Relaxed surfaces of CsSe3Sc6Te6 (P-31m)

Miller indices refer to the conventional cell with roughly a = 7.0 Å, c = 12.8 Å. A slab's termination, or an adsorbate's site, needn't be the most stable one. Unless it was free, the lattice is the bulk crystal's, which may come from another functional.

A (0001) slab (2 Cs, 12 Sc, 6 Se and 12 Te atoms), relaxed in r2SCAN+rVV10:
32
Lattice="6.929 0 0 0 12.0013 0 0 0 28.9581" pbc="T T F"
Cs 0.002 0 8.488
Te 2.364 0 11.2
Te 5.762 2.033 11.207
Te 2.302 4.003 11.16
Te 5.754 6.001 11.165
Te 2.302 7.999 11.16
Te 5.762 9.969 11.207
Sc 1.176 2.027 12.833
Sc 4.593 4.037 12.833
Sc 1.134 6.001 12.801
Sc 4.593 7.964 12.833
Sc 1.176 9.975 12.833
Sc 4.653 0 12.867
Se 0.033 0 14.47
Se 3.474 2 14.482
Se 6.92 4.001 14.477
Se 3.431 6.001 14.488
Se 6.92 8.001 14.477
Se 3.474 10.001 14.482
Sc 5.8 1.963 16.125
Sc 2.288 3.974 16.125
Sc 5.741 6.001 16.091
Sc 2.288 8.027 16.125
Sc 5.8 10.038 16.125
Sc 2.33 0 16.157
Te 4.64 0 17.794
Te 1.162 1.998 17.798
Te 4.632 3.968 17.751
Te 1.101 6.001 17.758
Te 4.632 8.033 17.751
Te 1.162 10.003 17.798
Cs 3.463 6.001 20.47

A (3-1-23) slab (6 Cs, 36 Sc, 18 Se and 36 Te atoms), relaxed in r2SCAN+rVV10 with the first 36 atoms held:
96
Lattice="14.3603 0 0 -1.6716 18.2559 0 0 0 28.1487" pbc="T T F"
Sc 11.342 9.361 11.882
Te 13.357 7.355 11.979
Te 5.349 11.428 12.18
Sc 7.349 9.432 12.304
Se 9.345 7.43 12.424
Sc 11.342 5.429 12.544
Te 13.342 3.433 12.668
Te 5.334 7.505 12.869
Sc 7.349 5.5 12.967
Se 9.345 3.486 13.089
Sc 11.348 1.476 13.2
Te 11.67 17.708 13.339
Cs 2.165 1.513 13.421
Te 5.349 3.574 13.504
Sc 7.343 1.55 13.642
Se 7.674 17.797 13.754
Sc 9.671 15.782 13.876
Te 11.685 13.777 13.974
Te 3.678 17.849 14.175
Sc 5.677 15.853 14.299
Se 7.674 13.852 14.419
Sc 9.671 11.85 14.539
Te 11.67 9.855 14.663
Te 3.662 13.927 14.864
Sc 5.677 11.922 14.961
Se 7.674 9.907 15.084
Sc 9.676 7.898 15.195
Te 11.67 5.874 15.334
Cs 0.494 7.935 15.416
Te 3.678 9.995 15.498
Sc 5.671 7.972 15.637
Se 7.674 5.962 15.749
Sc 9.671 3.948 15.871
Te 11.685 1.943 15.969
Te 3.678 6.015 16.169
Sc 5.677 4.019 16.294
Te 0.156 8.745 7.789
Se 10.963 12.31 8.211
Te 8.789 17.113 8.177
Te 0.304 4.8 8.597
Te 7.269 13.026 8.731
Sc 12.698 10.484 8.769
Sc 9.679 14.605 8.752
Sc 12.963 6.846 9.229
Se 10.836 8.738 9.199
Sc 9.02 10.886 9.234
Te 7.009 8.911 9.424
Te 0.417 0.904 9.575
Cs 3.288 7.089 9.58
Te 12.519 15.205 9.56
Se 10.912 4.972 9.792
Sc 13.029 3.015 9.93
Sc 8.976 6.917 9.909
Te 6.956 4.976 10.085
Sc 11.117 17.505 10.423
Sc 9.016 3.111 10.538
Se 10.953 1.261 10.574
Te 7.104 1.059 10.759
Sc 7.498 17.348 10.794
Sc 11.364 13.198 11.202
Te -0.889 11.288 11.314
Se 9.286 15.214 11.32
Te 5.404 15.483 11.409
Sc 7.285 13.386 11.581
Cs 1.659 14.33 11.554
Se 9.349 11.352 11.826
Se 7.673 2.02 16.351
Sc 8.079 18.234 16.591
Te 9.977 16.158 16.762
Se 6.071 16.423 16.852
Sc 5.654 0.155 16.959
Te 3.548 2.09 16.958
Te 9.927 12.322 17.435
Cs -0.741 14.059 17.359
Sc 7.865 14.308 17.363
Sc 8.002 10.261 17.637
Se 6.085 12.117 17.585
Sc 4.283 14.132 17.808
Te 10.063 8.41 18.076
Cs -0.366 4.213 18.211
Sc 3.988 10.314 18.241
Sc 8.05 6.477 18.26
Se 6.085 8.411 18.421
Te 2.865 16.428 18.646
Te 10.015 4.474 18.747
Sc 8.016 2.485 18.939
Sc 4.038 6.537 18.918
Te 2.418 12.481 18.94
Se 6.207 4.643 18.959
Te 2.129 8.472 19.177
Te 9.789 0.36 19.432
Sc 5.7 17.043 19.425
Sc 4.385 2.901 19.48
Se 6.102 1.072 20.026
Te 6.607 14.534 19.99
Te 2.641 4.665 20.559

A (2-1-12) slab (4 Cs, 24 Sc, 12 Se and 24 Te atoms), relaxed in r2SCAN+rVV10 with the first 32 atoms held:
64
Lattice="12.0013 0 0 0 14.3603 0 0 0 26.3856" pbc="T T F"
Te 6.001 13.357 11.225
Te 2.018 13.342 11.252
Te 9.983 13.342 11.252
Sc 0 11.348 11.451
Sc 4.007 11.342 11.461
Sc 7.994 11.342 11.461
Cs 0 2.165 11.676
Se 2 9.345 11.676
Se 6.001 9.345 11.676
Se 10.001 9.345 11.676
Sc 0 7.343 11.9
Sc 4.007 7.349 11.89
Sc 7.994 7.349 11.89
Te 2.018 5.349 12.099
Te 6.001 5.334 12.127
Te 9.983 5.349 12.099
Te 0 11.685 14.259
Te 3.982 11.67 14.287
Te 8.019 11.67 14.287
Sc 1.994 9.671 14.496
Sc 6.001 9.676 14.486
Sc 10.008 9.671 14.496
Cs 6.001 0.494 14.71
Se 0 7.674 14.71
Se 4 7.674 14.71
Se 8.001 7.674 14.71
Sc 1.994 5.677 14.924
Sc 6.001 5.671 14.934
Sc 10.008 5.677 14.924
Te 3.982 3.678 15.134
Te 8.019 3.678 15.134
Te 0 3.662 15.161
Te 4.002 0.184 7.42
Te 8 0.184 7.42
Te 0 0.419 7.791
Sc 6.001 12.938 8.428
Sc 1.973 12.999 8.465
Sc 10.029 12.999 8.465
Cs 6.001 3.262 8.748
Se 0 10.916 8.652
Se 4 10.887 8.686
Se 8.002 10.887 8.686
Te 4.002 7.038 8.964
Te 8 7.038 8.964
Te 0 7.051 8.98
Sc 1.997 9.048 9.083
Sc 10.004 9.048 9.083
Sc 6.001 9.051 9.082
Sc 0 7.969 17.304
Sc 4.004 7.972 17.303
Sc 7.998 7.972 17.303
Te 1.999 9.981 17.422
Te 6.001 9.968 17.405
Te 10.002 9.981 17.422
Cs 0 13.757 17.638
Se 2.001 6.132 17.699
Se 6.001 6.104 17.733
Se 10 6.132 17.699
Sc 4.028 4.02 17.92
Sc 7.973 4.02 17.92
Sc 0 4.082 17.958
Te 6.001 2.24 18.594
Te 1.999 2.475 18.966
Te 10.002 2.475 18.966

A (3-1-22) slab (5 Cs, 30 Sc, 15 Se and 30 Te atoms), relaxed in r2SCAN+rVV10 with the first 29 atoms held:
80
Lattice="14.3603 0 0 6.6865 17.0694 0 0 0 26.8878" pbc="T T F"
Se 14.36 11.251 11.586
Sc 13.48 13.946 11.734
Te 12.583 16.639 11.91
Te 14.466 2.298 11.974
Sc 13.569 4.992 12.149
Se 12.689 7.686 12.297
Sc 11.803 10.379 12.457
Te 10.926 13.082 12.588
Te 19.481 15.829 12.711
Sc 11.903 1.439 12.858
Se 11.017 4.122 13.008
Cs 7.18 12.657 13.008
Sc 10.131 6.806 13.159
Te 9.24 9.485 13.306
Te 17.794 12.232 13.428
Sc 16.918 14.935 13.56
Se 9.345 0.558 13.72
Sc 8.465 3.253 13.868
Te 7.568 5.946 14.043
Te 16.138 8.675 14.107
Sc 15.241 11.368 14.282
Se 14.36 14.063 14.431
Sc 13.474 16.756 14.591
Te 5.911 2.389 14.722
Te 14.466 5.136 14.844
Sc 13.575 7.816 14.991
Cs 2.165 1.964 15.142
Se 12.689 10.499 15.142
Sc 11.803 13.182 15.292
Te 15.574 3.36 7.682
Te 8.008 0.261 8.096
Te 17.956 13.537 8.44
Sc 15.396 14.754 8.527
Te 20.769 16.659 8.641
Se 14.158 8.282 8.676
Sc 14.851 5.718 8.839
Te 12.914 13.536 8.751
Cs 3.66 0.37 8.854
Sc 13.443 10.798 9.182
Sc 13.557 2.227 9.331
Se 12.504 4.855 9.551
Te 10.834 10.188 9.693
Sc 11.86 7.537 9.843
Te 17.56 9.684 10.014
Sc 18.521 15.931 10.033
Se 11.006 1.425 10.275
Te 9.232 6.659 10.317
Sc 10.145 3.991 10.548
Sc 16.82 12.204 10.784
Sc 8.421 0.51 10.868
Cs 5.502 6.775 11.022
Te 7.511 3.177 11.075
Se 15.966 14.942 11.084
Te 16.185 5.843 11.239
Sc 15.311 8.601 11.325
Te 10.902 15.891 15.447
Se 11.074 6.987 15.606
Te 12.774 1.643 15.67
Sc 11.847 4.346 15.957
Sc 10.051 9.946 16.125
Sc 10.221 0.612 16.167
Te 9.221 12.52 16.227
Te 17.874 15.066 16.345
Se 9.311 3.122 16.375
Sc 8.6 5.71 16.878
Sc 15.263 14.099 16.876
Cs 4.364 8.046 17.026
Te 16.221 11.469 17.055
Se 14.546 16.82 17.185
Sc 6.749 2.355 17.404
Sc 13.527 10.67 17.632
Te 14.236 7.915 17.792
Te 8.387 8.33 17.786
Se 12.915 13.398 17.915
Sc 12.182 15.936 17.876
Sc 11.385 7.647 18.189
Te 6.346 4.929 18.254
Se 11.254 10.19 18.644
Te 11.136 4.941 18.691
Te 4.687 1.215 18.942

A (31-40) slab (7 Cs, 42 Sc, 21 Se and 42 Te atoms), relaxed in r2SCAN+rVV10 with the first 48 atoms held:
112
Lattice="12.5781 0 0 0 24.9827 0 0 0 29.6792" pbc="T T F"
Te 3.296 1.275 12.608
Sc 10.932 1.283 12.635
Se 0 9.609 12.628
Sc 1.646 17.944 12.63
Te 9.282 17.916 12.623
Sc 1.646 3.518 13.188
Te 9.282 3.538 13.168
Te 3.296 11.836 13.198
Sc 10.932 11.856 13.177
Se 0 20.178 13.183
Cs 6.289 20.178 13.183
Se 0 5.765 13.738
Sc 1.646 14.091 13.73
Te 3.296 22.441 13.743
Sc 10.932 22.413 13.736
Te 9.282 14.099 13.758
Te 3.296 8.001 14.272
Sc 10.932 8.009 14.3
Se 0 16.335 14.292
Te 9.282 24.642 14.287
Sc 1.646 24.67 14.294
Se 0 1.922 14.847
Cs 6.289 1.922 14.847
Te 9.282 10.264 14.832
Sc 10.932 18.582 14.842
Sc 1.646 10.244 14.853
Te 3.296 18.562 14.862
Te 3.296 4.184 15.407
Sc 10.932 4.156 15.4
Se 0 12.491 15.402
Sc 1.646 20.817 15.395
Te 9.282 20.825 15.422
Te 3.296 14.728 15.937
Sc 1.646 6.413 15.958
Te 9.282 6.385 15.952
Sc 10.932 14.735 15.964
Se 0 23.061 15.957
Te 3.296 0.306 16.527
Sc 10.932 0.326 16.506
Se 0 8.648 16.511
Cs 6.289 8.648 16.511
Sc 1.646 16.97 16.517
Te 9.282 16.99 16.496
Sc 1.646 2.56 17.059
Te 9.282 2.568 17.086
Te 3.296 10.91 17.071
Sc 10.932 10.883 17.064
Se 0 19.217 17.066
Te 2.201 16.568 7.583
Te 2.262 2.297 8.224
Sc 1.324 18.667 9.024
Se 12.141 20.572 9.014
Te 3.024 12.803 9.088
Te 1.888 23.37 9.223
Cs 5.302 0.293 9.462
Sc 1.373 4.444 9.645
Te 1.795 9.036 9.647
Te 10.652 0.627 9.724
Se 12.188 6.354 9.72
Sc 1.692 15.091 9.905
Sc 11.601 23.025 10.01
Sc 1.159 0.859 10.382
Sc 11.329 8.837 10.504
Te 9.832 11.177 10.539
Se 12.465 17.211 10.623
Te 3.264 19.565 10.803
Sc 1.559 11.49 10.994
Sc 11.026 19.579 11.139
Cs 5.545 8.725 11.17
Cs 6.313 13.532 11.226
Se 12.504 3.068 11.271
Te 3.327 5.234 11.424
Te 9.35 21.854 11.352
Se 12.573 13.594 11.603
Sc 1.606 21.753 11.57
Sc 10.978 5.256 11.736
Sc 1.501 7.381 11.993
Te 9.256 7.448 11.973
Te 3.358 15.75 12.076
Sc 11.055 15.715 12.31
Se 0.018 23.999 12.324
Se 12.558 4.852 17.354
Sc 1.528 13.104 17.381
Te 9.214 13.095 17.622
Te 3.268 21.337 17.712
Sc 10.978 21.417 17.725
Sc 1.624 23.564 17.965
Se 0.001 15.206 18.061
Sc 10.942 7.069 18.154
Te 3.203 6.966 18.324
Te 9.278 23.626 18.256
Se 0.073 0.78 18.41
Sc 1.562 9.251 18.548
Cs 6.288 15.881 18.621
Sc 11.054 17.339 18.715
Te 9.305 9.276 18.876
Se 0.114 11.607 19.067
Te 2.566 17.587 19.213
Sc 1.21 19.989 19.238
Sc 11.313 2.964 19.333
Sc 0.986 5.74 19.704
Sc 10.895 13.721 19.795
Te 1.916 3.186 19.939
Se 0.406 22.493 19.975
Te 10.861 19.781 20.08
Sc 11.208 24.39 20.076
Te 10.727 5.459 20.472
Se 0.417 8.229 20.628
Sc 11.246 10.145 20.667
Te 9.679 16.029 20.676
Te 10.423 1.537 21.52
Te 10.38 12.237 22.11

A (3-1-21) slab (5 Cs, 30 Sc, 15 Se and 30 Te atoms), relaxed in r2SCAN+rVV10 with the first 33 atoms held:
80
Lattice="14.3603 0 0 6.0022 16.3161 0 0 0 28.8018" pbc="T T F"
Te 1.778 1.887 12.103
Se 9.345 7.73 12.282
Te 16.928 13.554 12.434
Sc 13.575 3.024 12.579
Sc 6.788 8.878 12.729
Cs 13.182 14.109 12.654
Te 9.436 14.664 12.874
Se 11.017 4.172 13.026
Te 4.225 10.015 13.205
Sc 6.883 15.794 13.321
Sc 8.459 5.316 13.485
Te 11.123 11.075 13.624
Se 12.689 0.615 13.77
Te 5.896 6.471 13.916
Sc 8.56 12.23 14.055
Sc 10.137 1.752 14.22
Te 12.795 7.531 14.335
Se 6.002 13.374 14.514
Te 7.583 2.881 14.666
Sc 10.231 8.668 14.811
Cs 3.837 3.437 14.886
Sc 17.805 14.522 14.961
Te 14.451 3.992 15.106
Se 7.674 9.816 15.258
Te 15.242 15.659 15.437
Sc 11.898 5.122 15.553
Sc 5.116 10.96 15.717
Te 1.778 0.402 15.856
Se 9.345 6.259 16.002
Te 16.913 12.115 16.148
Sc 13.575 1.558 16.287
Sc 6.793 7.395 16.452
Te 9.451 13.174 16.567
Te 15.332 2.905 7.66
Te 8.92 15.808 8.587
Se 11.026 5.08 9.04
Sc 13.433 4.133 9.14
Cs 4.426 2.943 9.326
Sc 0.784 0.853 9.643
Te 10.781 12.367 9.588
Te 11.693 8.507 9.717
Te 7.142 8.721 9.704
Sc 9.151 6.859 9.836
Se 12.601 1.922 10.216
Sc 8.534 13.753 10.404
Sc 10.184 3.271 10.703
Te 7.662 4.547 10.776
Se 5.891 14.819 10.857
Sc 9.845 10.232 11.025
Te 14.501 5.507 11.299
Te 9.232 0.764 11.535
Sc 17.881 16.017 11.477
Se 7.535 11.472 11.715
Sc 11.857 6.527 11.776
Cs 14.815 9.724 11.969
Sc 5.188 12.533 12.217
Se 11.01 2.781 16.469
Sc 6.86 14.198 16.816
Te 4.233 8.524 16.973
Sc 8.465 3.877 17.201
Se 18.865 15.268 17.262
Te 11.136 9.712 17.418
Sc 8.496 10.755 17.544
Te 5.906 4.976 17.795
Sc 10.586 0.219 18.002
Cs 14.954 9.223 17.992
Te 12.744 5.925 18.194
Se 6.121 11.922 18.177
Sc 10.225 7.195 18.315
Sc 17.881 12.997 18.647
Se 7.789 8.517 18.785
Sc 11.216 3.62 19.033
Te 13.192 1.745 19.207
Te 8.783 1.99 19.263
Sc 5.193 9.542 19.439
Te 15.89 14.549 19.7
Se 9.424 5.408 20.004
Sc 7.001 6.335 19.965
Te 17.412 10.925 20.416
Te 5.159 7.586 21.453

A (2-1-13) slab (4 Cs, 24 Sc, 12 Se and 24 Te atoms), relaxed in r2SCAN+rVV10 with the first 32 atoms held:
64
Lattice="12.0013 0 0 6.0007 16.3166 0 0 0 26.0545" pbc="T T F"
Cs 6.001 2.641 10.861
Te 3.982 5.691 11.869
Te 8.019 5.691 11.869
Te 12.001 5.671 11.893
Sc 6.001 7.687 12.044
Sc 10.008 7.694 12.035
Sc 13.995 7.694 12.035
Se 4 9.696 12.196
Se 8.001 9.696 12.196
Se 12.001 9.696 12.196
Sc 6.001 11.705 12.348
Sc 10.008 11.698 12.357
Sc 13.995 11.698 12.357
Te 8.019 13.701 12.523
Te 12.001 13.722 12.499
Te 15.984 13.701 12.523
Cs 12.001 0.434 13.531
Te 2.018 3.484 14.54
Te 9.983 3.484 14.54
Te 6.001 3.464 14.564
Sc 4.007 5.488 14.706
Sc 7.994 5.488 14.706
Sc 12.001 5.48 14.715
Se 6.001 7.489 14.867
Se 10.001 7.489 14.867
Se 14.002 7.489 14.867
Sc 4.007 9.491 15.028
Sc 7.994 9.491 15.028
Sc 12.001 9.498 15.019
Te 6.001 11.515 15.17
Te 9.983 11.495 15.194
Te 14.02 11.495 15.194
Cs 12.001 4.696 8.412
Te 6.001 7.977 9.109
Te 9.997 7.977 9.079
Te 14.006 7.977 9.079
Te 10.005 15.713 9.092
Te 13.998 15.713 9.092
Te 6.001 15.81 9.339
Se 6.001 11.842 9.513
Se 9.998 11.815 9.532
Se 14.005 11.815 9.532
Sc 4.013 9.929 9.602
Sc 7.988 9.929 9.602
Sc 12.001 9.933 9.603
Sc 7.995 13.934 9.736
Sc 12.001 13.905 9.702
Sc 16.008 13.934 9.736
Cs 12.001 14.976 16.34
Sc 1.974 3.283 17.342
Sc 10.028 3.283 17.342
Sc 6.001 3.329 17.388
Se 4.002 5.392 17.511
Se 8 5.392 17.511
Se 12.001 5.366 17.538
Sc 6.001 7.288 17.473
Sc 9.995 7.284 17.469
Sc 14.008 7.284 17.469
Te 12.001 1.405 17.65
Te 4.001 9.228 17.938
Te 8.001 9.228 17.938
Te 12.001 9.22 17.937
Te 4 1.56 18.065
Te 8.001 1.56 18.065

A (11-20) slab (3 Cs, 18 Sc, 9 Se and 18 Te atoms), relaxed in r2SCAN+rVV10:
48
Lattice="12.0013 0 0 0 12.5781 0 0 0 27.9702" pbc="T T F"
Te 3.978 2.816 7.871
Te 8.023 2.816 7.871
Te 0 2.993 7.996
Sc 6.001 1.867 9.441
Sc 2.017 1.956 9.558
Sc 9.985 1.956 9.558
Cs 0 6.164 10.021
Se 0 0.224 10.676
Se 3.994 0.183 10.668
Se 8.007 0.183 10.668
Sc 6.001 11.248 11.748
Sc 2.003 11.27 11.743
Sc 9.998 11.27 11.743
Te 6.001 3.437 11.785
Te 2.026 3.547 11.932
Te 9.975 3.547 11.932
Te 0 9.361 12.406
Te 3.993 9.364 12.444
Te 8.008 9.364 12.444
Sc 0 1.836 12.968
Sc 4.009 1.791 12.951
Sc 7.993 1.791 12.951
Se 1.989 0 13.985
Se 6.001 0 13.985
Se 10.013 0 13.985
Cs 6.001 6.289 13.985
Sc 0 10.742 15.003
Sc 4.009 10.788 15.02
Sc 7.993 10.788 15.02
Te 3.993 3.214 15.526
Te 8.008 3.214 15.526
Te 0 3.217 15.564
Te 2.026 9.031 16.038
Te 9.975 9.031 16.038
Sc 2.003 1.308 16.228
Sc 6.001 1.33 16.222
Sc 9.998 1.308 16.228
Te 6.001 9.142 16.185
Se 0 12.355 17.294
Se 3.994 12.395 17.303
Se 8.007 12.395 17.303
Cs 0 6.414 17.949
Sc 2.017 10.622 18.412
Sc 9.985 10.622 18.412
Sc 6.001 10.711 18.529
Te 0 9.586 19.974
Te 3.978 9.762 20.099
Te 8.023 9.762 20.099

A (2-1-11) slab (4 Cs, 24 Sc, 12 Se and 24 Te atoms), relaxed in r2SCAN+rVV10 with the first 22 atoms held:
64
Lattice="12.0013 0 0 6.0007 13.0465 0 0 0 29.442" pbc="T T F"
Sc 1.994 0.052 12.527
Sc 6.001 0.055 12.516
Sc 10.008 0.052 12.527
Se 6.001 11.207 13.2
Se 10.001 11.207 13.2
Se 14.002 11.207 13.2
Sc 7.994 9.314 13.873
Sc 12.001 9.311 13.884
Sc 16.008 9.314 13.873
Te 9.983 7.418 14.542
Te 14.02 7.418 14.542
Te 6.001 7.41 14.572
Cs 12.001 4.223 14.87
Te 2.018 1.028 15.199
Te 6.001 1.037 15.169
Te 9.983 1.028 15.199
Sc 6.001 12.182 15.857
Sc 10.008 12.179 15.868
Sc 13.995 12.179 15.868
Se 8.001 10.287 16.54
Se 12.001 10.287 16.54
Se 16.002 10.287 16.54
Te 2.004 2.066 7.732
Te 9.997 2.066 7.732
Te 6.001 2.504 8.123
Sc 12.001 0.784 9.142
Cs 12.001 4.974 9.117
Sc 4.029 0.941 9.231
Sc 7.973 0.941 9.231
Se 8.005 11.991 9.938
Se 12.001 12.029 9.889
Se 15.997 11.991 9.938
Sc 10.002 10.339 10.749
Sc 14 10.339 10.749
Sc 6.001 10.309 10.752
Te 3.978 8.336 11.078
Te 8.023 8.336 11.078
Te 12.001 8.346 11.084
Cs 6.001 5.069 11.192
Te 12.001 1.962 11.72
Te 3.966 1.972 11.846
Te 8.036 1.972 11.846
Sc 6.001 8.326 17.267
Sc 10.014 8.333 17.265
Sc 13.989 8.333 17.265
Te 3.981 6.455 17.97
Te 8.02 6.455 17.97
Te 12.001 6.456 18.016
Te 3.991 0.116 18.635
Te 8.01 0.116 18.635
Te 12.001 0.123 18.611
Sc 7.984 11.191 18.987
Sc 12.001 11.182 18.987
Sc 16.018 11.191 18.987
Cs 6.001 3.424 19.249
Se 6.001 9.5 19.817
Se 9.998 9.511 19.795
Se 14.004 9.511 19.795
Sc 3.988 7.563 20.597
Sc 8.014 7.563 20.597
Sc 12.001 7.571 20.633
Te 6.001 6.219 21.896
Te 9.992 6.36 22.025
Te 14.01 6.36 22.025

A (21-30) slab (5 Cs, 30 Sc, 15 Se and 30 Te atoms), relaxed in r2SCAN+rVV10 with the first 37 atoms held:
80
Lattice="12.5781 0 0 0 18.3323 0 0 0 29.9676" pbc="T T F"
Se 0 5.238 12.712
Te 3.296 11.333 12.726
Sc 10.932 11.354 12.707
Te 9.282 17.44 12.705
Sc 1.646 17.466 12.715
Te 3.296 7.416 13.448
Se 0 1.309 13.468
Cs 6.289 1.309 13.468
Sc 10.932 7.422 13.476
Sc 1.646 13.53 13.461
Te 9.282 13.535 13.489
Te 3.296 3.512 14.231
Sc 10.932 3.485 14.222
Sc 1.646 9.597 14.229
Te 9.282 9.618 14.211
Se 0 15.713 14.224
Sc 1.646 5.681 14.983
Te 9.282 5.654 14.974
Se 0 11.785 14.98
Te 3.296 17.88 14.994
Sc 10.932 17.902 14.975
Sc 1.646 1.744 15.729
Se 0 7.857 15.736
Cs 6.289 7.857 15.736
Te 3.296 13.964 15.716
Sc 10.932 13.969 15.744
Te 9.282 1.75 15.757
Se 0 3.928 16.492
Sc 10.932 10.032 16.49
Te 3.296 10.059 16.499
Sc 1.646 16.144 16.497
Te 9.282 16.166 16.479
Se 0 0 17.248
Sc 10.932 6.117 17.243
Te 9.282 12.202 17.242
Te 3.296 6.095 17.262
Sc 1.646 12.229 17.251
Te 2.083 16.542 7.536
Te 2.759 12.624 8.573
Sc 1.273 0.182 9.178
Se 12.063 2.058 9.314
Te 2.636 8.679 9.316
Te 1.832 4.811 9.716
Sc 1.559 14.827 9.695
Sc 11.527 4.473 10.427
Cs 5.382 6.179 10.423
Te 10.55 7.075 10.47
Sc 1.639 10.983 10.5
Cs 5.947 13.034 10.706
Se 12.432 16.926 10.656
Te 3.23 0.925 11.023
Sc 1.216 7.217 11.155
Se 12.461 13.111 11.227
Sc 10.999 0.912 11.384
Te 9.329 3.165 11.79
Te 3.287 15.307 11.885
Sc 1.587 3.061 11.979
Se 12.565 9.386 12.143
Sc 11.059 15.263 12.186
Sc 1.538 8.292 17.783
Se 0.022 14.248 17.876
Te 3.242 2.103 18.101
Sc 10.985 2.165 18.123
Te 9.322 8.308 18.121
Cs 6.321 14.909 18.547
Sc 1.588 4.308 18.555
Se 0.125 10.455 18.663
Sc 11.071 16.324 18.721
Te 9.326 4.342 18.885
Te 2.572 16.543 19.243
Se 0.16 6.635 19.307
Sc 1.201 0.601 19.483
Sc 10.938 12.58 19.486
Te 10.869 0.304 20.302
Sc 11.064 8.735 20.323
Se 0.369 3.052 20.444
Te 9.723 14.837 20.549
Sc 11.274 5.029 20.746
Te 10.226 10.989 21.589
Te 10.492 6.973 22.42
